Relaxed structures from a DFT study of cyclo[CH(SiI)CHCHCHCH] adsorbed on Ni/Si-terminated NiSi(111)

They can include metastable forms and reference structures, such as a clean host or a free molecule. Learned potentials proposed many of the starting structures, and made any amorphous part.

A slab (C5H5INi42Si49), relaxed in rev-vdW-DF2 with the first 51 atoms held:
102
Lattice="12.2077 0 0 -3.6401 9.4845 0 0 0 25" pbc="T T F"
Si 10.925 0.632 6
Si 5.643 3.794 6
Si 0.36 6.955 6
Ni 10.224 2.833 6.214
Ni 4.942 5.995 6.214
Ni -0.341 9.156 6.214
Si 5.426 0.475 6.349
Si 0.144 3.637 6.349
Si 7.069 6.798 6.349
Si 1.746 1.488 6.425
Si 8.671 4.65 6.425
Si 3.389 7.811 6.425
Ni 3.874 2.291 6.56
Ni -1.409 5.453 6.56
Ni 5.516 8.614 6.56
Si 8.455 1.331 6.774
Si 3.172 4.492 6.774
Si -2.11 7.654 6.774
Ni 6.365 2.25 7.511
Ni 1.083 5.412 7.511
Ni 8.008 8.573 7.511
Ni -0.119 1.743 7.78
Ni 6.806 4.905 7.78
Ni 1.523 8.066 7.78
Si 9.998 2.662 8.517
Si 4.716 5.824 8.517
Si -0.567 8.985 8.517
Ni 2.372 1.702 8.731
Ni 9.297 4.863 8.731
Ni 4.015 8.025 8.731
Si 6.102 0.357 8.942
Si 4.499 2.505 8.866
Si 0.82 3.518 8.942
Si -0.783 5.667 8.866
Si 7.745 6.68 8.942
Si 6.142 8.828 8.866
Ni 8.229 1.16 9.077
Ni 2.947 4.321 9.077
Ni -2.336 7.483 9.077
Si 0.603 0.2 9.291
Si 7.528 3.361 9.291
Si 2.246 6.522 9.291
Ni 10.721 1.119 10.028
Ni 5.438 4.28 10.028
Ni 0.156 7.441 10.028
Ni 4.236 0.612 10.296
Ni -1.046 3.773 10.296
Ni 5.879 6.934 10.296
Si 2.147 1.531 11.033
Si 9.072 4.692 11.033
Si 3.789 7.854 11.033
Ni 1.446 3.722 11.209
Ni 8.356 6.884 11.238
Ni 6.68 0.585 11.424
Si 8.868 1.35 11.39
Si 5.168 2.405 11.394
Si 3.563 4.524 11.413
Si -1.7 7.645 11.414
Si 6.859 8.709 11.43
Ni 7.335 3.152 11.522
Si -0.118 5.524 11.462
Ni 0.413 0.005 11.579
Ni 2.022 6.338 11.588
Si -0.287 2.231 11.792
Si 6.617 5.373 11.815
Si 1.312 8.526 11.808
Ni 9.787 3.136 12.551
Ni -0.815 9.428 12.571
Ni 4.404 6.259 12.665
Ni 4.958 8.911 12.708
Ni 3.334 2.595 12.836
Ni -2.02 5.756 12.833
Ni 5.846 2.562 13.588
Si 1.305 3.456 13.621
Si 8.177 6.66 13.632
Ni 0.403 5.66 13.663
Ni 7.388 8.857 13.656
Si 7.93 3.482 13.828
Si 4.44 0.876 13.929
Si 0.942 0.084 13.95
Si 9.598 1.205 13.955
Ni -0.466 1.877 13.99
Si 2.478 6.407 14.04
Ni 0.987 8.136 14.02
Si 7.216 0.815 14.055
Si 4.323 4.269 14.058
Ni 6.435 5.153 14.068
Si -1.164 7.498 14.065
Si 5.732 7.372 14.248
Si -1.074 4.066 14.264
Si 2.642 8.736 15.516
C 4.086 4.915 15.848
C 5.441 5.619 15.917
C 3.029 6.018 15.865
C 5.176 7.134 16.042
H 2.107 5.752 16.404
C 3.681 7.318 16.382
H 3.959 4.119 16.6
H 6.18 5.189 16.605
H 5.852 7.646 16.744
I 5.171 0.548 17.409
H 3.558 7.437 17.473

A slab (C5H5INi42Si49), relaxed in rev-vdW-DF2 with the first 51 atoms held:
102
Lattice="12.2077 0 0 -3.6401 9.4845 0 0 0 25" pbc="T T F"
Si 10.925 0.632 6
Si 5.643 3.794 6
Si 0.36 6.955 6
Ni 10.224 2.833 6.214
Ni 4.942 5.995 6.214
Ni -0.341 9.156 6.214
Si 5.426 0.475 6.349
Si 0.144 3.637 6.349
Si 7.069 6.798 6.349
Si 1.746 1.488 6.425
Si 8.671 4.65 6.425
Si 3.389 7.811 6.425
Ni 3.874 2.291 6.56
Ni -1.409 5.453 6.56
Ni 5.516 8.614 6.56
Si 8.455 1.331 6.774
Si 3.172 4.492 6.774
Si -2.11 7.654 6.774
Ni 6.365 2.25 7.511
Ni 1.083 5.412 7.511
Ni 8.008 8.573 7.511
Ni -0.119 1.743 7.78
Ni 6.806 4.905 7.78
Ni 1.523 8.066 7.78
Si 9.998 2.662 8.517
Si 4.716 5.824 8.517
Si -0.567 8.985 8.517
Ni 2.372 1.702 8.731
Ni 9.297 4.863 8.731
Ni 4.015 8.025 8.731
Si 6.102 0.357 8.942
Si 4.499 2.505 8.866
Si 0.82 3.518 8.942
Si -0.783 5.667 8.866
Si 7.745 6.68 8.942
Si 6.142 8.828 8.866
Ni 8.229 1.16 9.077
Ni 2.947 4.321 9.077
Ni -2.336 7.483 9.077
Si 0.603 0.2 9.291
Si 7.528 3.361 9.291
Si 2.246 6.522 9.291
Ni 10.721 1.119 10.028
Ni 5.438 4.28 10.028
Ni 0.156 7.441 10.028
Ni 4.236 0.612 10.296
Ni -1.046 3.773 10.296
Ni 5.879 6.934 10.296
Si 2.147 1.531 11.033
Si 9.072 4.692 11.033
Si 3.789 7.854 11.033
Ni 6.723 0.574 11.242
Ni 8.366 6.89 11.202
Ni 1.431 3.717 11.263
Si 8.873 1.367 11.433
Si 3.582 4.513 11.42
Si -0.117 5.543 11.411
Si -1.722 7.691 11.39
Si 5.166 2.378 11.489
Si 6.827 8.691 11.508
Ni 0.394 0.028 11.584
Ni 7.303 3.175 11.59
Ni 2.032 6.324 11.576
Si -0.372 2.226 11.796
Si 6.618 5.396 11.789
Si 1.347 8.551 11.806
Ni 4.521 6.318 12.536
Ni 9.725 3.159 12.623
Ni -0.826 9.452 12.594
Ni -1.976 5.75 12.785
Ni 3.244 2.625 12.857
Ni 4.934 8.955 12.862
Si 6.511 0.324 13.627
Si 1.194 3.386 13.626
Ni 0.533 5.678 13.631
Si 8.226 6.613 13.585
Ni 5.677 2.54 13.729
Ni 7.48 8.928 13.721
Si 2.639 6.413 13.905
Si -1.014 7.488 13.877
Ni -0.608 1.992 14.005
Si 7.802 3.261 13.969
Si 4.192 4.42 14.028
Ni 6.393 5.073 13.98
Si 1.043 0.463 14.096
Si 9.466 1.234 14.054
Ni 1.189 8.197 14.052
Si 5.921 7.304 14.21
Si 4.099 0.973 14.28
Si -1.178 4.225 14.401
C -1.636 7.854 15.676
Si 0.089 5.656 15.844
C -1.703 9.397 15.768
H -2.574 7.347 15.941
C 3.421 0.339 15.955
C 0.592 8.499 16.03
C -0.401 7.418 16.48
H 1.318 0.258 16.613
H 1.52 8.569 16.612
H 3.547 1.014 16.817
I 1.641 4.546 17.444
H -0.576 7.426 17.575

A slab (C5H5INi42Si49), relaxed in rev-vdW-DF2 with the first 51 atoms held:
102
Lattice="12.2077 0 0 -3.6401 9.4845 0 0 0 25" pbc="T T F"
Si 10.925 0.632 6
Si 5.643 3.794 6
Si 0.36 6.955 6
Ni 10.224 2.833 6.214
Ni 4.942 5.995 6.214
Ni -0.341 9.156 6.214
Si 5.426 0.475 6.349
Si 0.144 3.637 6.349
Si 7.069 6.798 6.349
Si 1.746 1.488 6.425
Si 8.671 4.65 6.425
Si 3.389 7.811 6.425
Ni 3.874 2.291 6.56
Ni -1.409 5.453 6.56
Ni 5.516 8.614 6.56
Si 8.455 1.331 6.774
Si 3.172 4.492 6.774
Si -2.11 7.654 6.774
Ni 6.365 2.25 7.511
Ni 1.083 5.412 7.511
Ni 8.008 8.573 7.511
Ni -0.119 1.743 7.78
Ni 6.806 4.905 7.78
Ni 1.523 8.066 7.78
Si 9.998 2.662 8.517
Si 4.716 5.824 8.517
Si -0.567 8.985 8.517
Ni 2.372 1.702 8.731
Ni 9.297 4.863 8.731
Ni 4.015 8.025 8.731
Si 6.102 0.357 8.942
Si 4.499 2.505 8.866
Si 0.82 3.518 8.942
Si -0.783 5.667 8.866
Si 7.745 6.68 8.942
Si 6.142 8.828 8.866
Ni 8.229 1.16 9.077
Ni 2.947 4.321 9.077
Ni -2.336 7.483 9.077
Si 0.603 0.2 9.291
Si 7.528 3.361 9.291
Si 2.246 6.522 9.291
Ni 10.721 1.119 10.028
Ni 5.438 4.28 10.028
Ni 0.156 7.441 10.028
Ni 4.236 0.612 10.296
Ni -1.046 3.773 10.296
Ni 5.879 6.934 10.296
Si 2.147 1.531 11.033
Si 9.072 4.692 11.033
Si 3.789 7.854 11.033
Ni 6.737 0.579 11.213
Ni 1.42 3.723 11.287
Ni 8.361 6.897 11.339
Si 8.86 1.377 11.392
Si 3.574 4.471 11.419
Si -0.086 5.548 11.416
Si 6.825 8.706 11.442
Si 5.189 2.363 11.537
Si -1.688 7.676 11.452
Ni -3.236 9.468 11.537
Ni 7.323 3.186 11.591
Ni 2.048 6.333 11.585
Si -0.328 2.207 11.773
Si 6.578 5.372 11.762
Si 1.369 8.568 11.777
Ni 4.477 6.279 12.51
Ni -0.768 9.467 12.634
Ni 9.693 3.135 12.655
Ni -1.965 5.734 12.759
Ni 4.944 8.883 12.787
Ni 3.292 2.596 12.895
Si 6.655 0.403 13.628
Ni 0.495 5.633 13.624
Ni 7.465 8.835 13.633
Si 1.212 3.394 13.689
Si 8.16 6.501 13.725
Si 0.967 0.373 13.809
Ni 5.81 2.591 13.78
Si 9.513 1.109 13.892
Ni 6.323 5.08 13.931
Ni -0.61 1.933 13.959
Si 2.612 6.336 13.957
Si -0.851 7.492 13.964
Ni 1.286 8.216 13.972
Si 4.182 4.398 14.057
Si 7.932 3.517 14.185
Si 5.813 7.263 14.193
Si 4.301 0.931 14.286
Si -1.176 4.19 14.296
Si -2.592 7.159 15.464
C 8.802 3.542 15.984
C 10.175 4.269 16.023
H 8.903 2.467 16.218
H -1.371 3.723 16.721
C 9.877 5.65 16.674
C 7.978 4.285 16.976
I -2.921 9.046 17.159
H 6.993 3.943 17.296
H -1.515 5.978 17.34
C 8.573 5.423 17.379
H 8.145 6.145 18.075

A slab (C5H5INi42Si49), relaxed in rev-vdW-DF2 with the first 51 atoms held:
102
Lattice="12.2077 0 0 -3.6401 9.4845 0 0 0 25" pbc="T T F"
Si 10.925 0.632 6
Si 5.643 3.794 6
Si 0.36 6.955 6
Ni 10.224 2.833 6.214
Ni 4.942 5.995 6.214
Ni -0.341 9.156 6.214
Si 5.426 0.475 6.349
Si 0.144 3.637 6.349
Si 7.069 6.798 6.349
Si 1.746 1.488 6.425
Si 8.671 4.65 6.425
Si 3.389 7.811 6.425
Ni 3.874 2.291 6.56
Ni -1.409 5.453 6.56
Ni 5.516 8.614 6.56
Si 8.455 1.331 6.774
Si 3.172 4.492 6.774
Si -2.11 7.654 6.774
Ni 6.365 2.25 7.511
Ni 1.083 5.412 7.511
Ni 8.008 8.573 7.511
Ni -0.119 1.743 7.78
Ni 6.806 4.905 7.78
Ni 1.523 8.066 7.78
Si 9.998 2.662 8.517
Si 4.716 5.824 8.517
Si -0.567 8.985 8.517
Ni 2.372 1.702 8.731
Ni 9.297 4.863 8.731
Ni 4.015 8.025 8.731
Si 6.102 0.357 8.942
Si 4.499 2.505 8.866
Si 0.82 3.518 8.942
Si -0.783 5.667 8.866
Si 7.745 6.68 8.942
Si 6.142 8.828 8.866
Ni 8.229 1.16 9.077
Ni 2.947 4.321 9.077
Ni -2.336 7.483 9.077
Si 0.603 0.2 9.291
Si 7.528 3.361 9.291
Si 2.246 6.522 9.291
Ni 10.721 1.119 10.028
Ni 5.438 4.28 10.028
Ni 0.156 7.441 10.028
Ni 4.236 0.612 10.296
Ni -1.046 3.773 10.296
Ni 5.879 6.934 10.296
Si 2.147 1.531 11.033
Si 9.072 4.692 11.033
Si 3.789 7.854 11.033
Ni 1.454 3.732 11.233
Ni 8.332 6.872 11.278
Ni 6.7 0.59 11.384
Si 8.877 1.354 11.394
Si 5.191 2.411 11.381
Si 3.573 4.567 11.389
Si -1.719 7.622 11.411
Si 6.849 8.711 11.429
Ni 7.342 3.166 11.54
Si -0.11 5.523 11.498
Ni 0.409 0.004 11.589
Ni 2.03 6.35 11.612
Si -0.291 2.231 11.783
Si 6.561 5.37 11.796
Si 1.341 8.52 11.763
Ni -0.787 9.399 12.539
Ni 9.792 3.137 12.562
Ni 4.963 8.909 12.717
Ni 3.332 2.527 12.777
Ni 4.356 6.308 12.765
Ni -2.018 5.742 12.863
Ni 5.813 2.57 13.593
Si 1.326 3.454 13.626
Ni 0.414 5.618 13.736
Si 8.135 6.601 13.672
Ni 7.405 8.826 13.657
Si 4.483 0.794 13.874
Si 7.922 3.463 13.868
Si 4.206 4.285 13.866
Ni 1.103 8.01 13.946
Si 0.978 0.014 13.951
Si 7.246 0.873 13.998
Si 9.64 1.189 13.962
Ni -0.411 1.849 13.984
Ni 6.352 5.086 13.988
Si -1.102 7.493 14.041
Si -1.089 4.03 14.297
Si 5.734 7.39 14.303
Si 2.507 6.148 14.358
Si 2.637 8.808 15.414
C 5.202 7.389 16.186
C 3.081 6.2 16.276
C 3.688 7.61 16.481
C 4.207 5.288 16.606
C 5.394 5.95 16.577
H 5.848 8.102 16.72
H 4.091 4.226 16.837
H 6.372 5.504 16.775
H 2.153 6.025 16.843
I 4.856 0.661 17.119
H 3.592 7.919 17.538

A slab (C5H5INi42Si49), relaxed in rev-vdW-DF2 with the first 51 atoms held:
102
Lattice="12.2077 0 0 -3.6401 9.4845 0 0 0 25" pbc="T T F"
Si 10.925 0.632 6
Si 5.643 3.794 6
Si 0.36 6.955 6
Ni 10.224 2.833 6.214
Ni 4.942 5.995 6.214
Ni -0.341 9.156 6.214
Si 5.426 0.475 6.349
Si 0.144 3.637 6.349
Si 7.069 6.798 6.349
Si 1.746 1.488 6.425
Si 8.671 4.65 6.425
Si 3.389 7.811 6.425
Ni 3.874 2.291 6.56
Ni -1.409 5.453 6.56
Ni 5.516 8.614 6.56
Si 8.455 1.331 6.774
Si 3.172 4.492 6.774
Si -2.11 7.654 6.774
Ni 6.365 2.25 7.511
Ni 1.083 5.412 7.511
Ni 8.008 8.573 7.511
Ni -0.119 1.743 7.78
Ni 6.806 4.905 7.78
Ni 1.523 8.066 7.78
Si 9.998 2.662 8.517
Si 4.716 5.824 8.517
Si -0.567 8.985 8.517
Ni 2.372 1.702 8.731
Ni 9.297 4.863 8.731
Ni 4.015 8.025 8.731
Si 6.102 0.357 8.942
Si 4.499 2.505 8.866
Si 0.82 3.518 8.942
Si -0.783 5.667 8.866
Si 7.745 6.68 8.942
Si 6.142 8.828 8.866
Ni 8.229 1.16 9.077
Ni 2.947 4.321 9.077
Ni -2.336 7.483 9.077
Si 0.603 0.2 9.291
Si 7.528 3.361 9.291
Si 2.246 6.522 9.291
Ni 10.721 1.119 10.028
Ni 5.438 4.28 10.028
Ni 0.156 7.441 10.028
Ni 4.236 0.612 10.296
Ni -1.046 3.773 10.296
Ni 5.879 6.934 10.296
Si 2.147 1.531 11.033
Si 9.072 4.692 11.033
Si 3.789 7.854 11.033
Ni 1.452 3.724 11.184
Ni 8.374 6.893 11.208
Ni 6.717 0.571 11.287
Si 8.866 1.337 11.437
Si 5.169 2.382 11.429
Si 3.575 4.536 11.407
Si -1.71 7.657 11.405
Si -0.101 5.532 11.467
Si 6.823 8.692 11.492
Ni 0.384 0.036 11.595
Ni 7.313 3.172 11.576
Ni 2.038 6.336 11.586
Si -0.31 2.249 11.831
Si 6.619 5.399 11.769
Si 1.321 8.551 11.784
Ni 9.785 3.139 12.537
Ni -0.795 9.437 12.478
Ni 4.428 6.267 12.669
Ni 3.302 2.622 12.766
Ni -1.991 5.774 12.834
Ni 4.94 8.918 12.876
Si 1.297 3.613 13.517
Ni 5.746 2.414 13.644
Si 8.211 6.608 13.603
Si 6.503 0.195 13.677
Ni 0.444 5.764 13.69
Ni 7.377 8.851 13.726
Si 7.867 3.11 13.947
Ni 6.498 4.978 13.927
Si 9.572 1.245 14.044
Si 4.34 4.233 14.029
Si -1.101 7.566 14.046
Ni 1.024 8.295 13.966
Si -2.672 9.448 13.971
Ni -0.39 1.892 14.068
Si 2.564 6.639 14.074
Si -1.081 4.106 14.227
Si 3.97 0.995 14.301
Si 5.886 7.194 14.254
Si 1.951 1.935 15.315
C 3.614 4.527 15.793
C 2.984 5.946 15.878
H 3.658 6.686 16.346
C 2.579 3.546 16.39
H 4.526 4.488 16.413
C 1.712 5.729 16.618
C 1.483 4.423 16.881
H 1.043 6.546 16.894
H 3.014 2.947 17.21
I 0.95 0.706 17.412
H 0.612 4.033 17.411
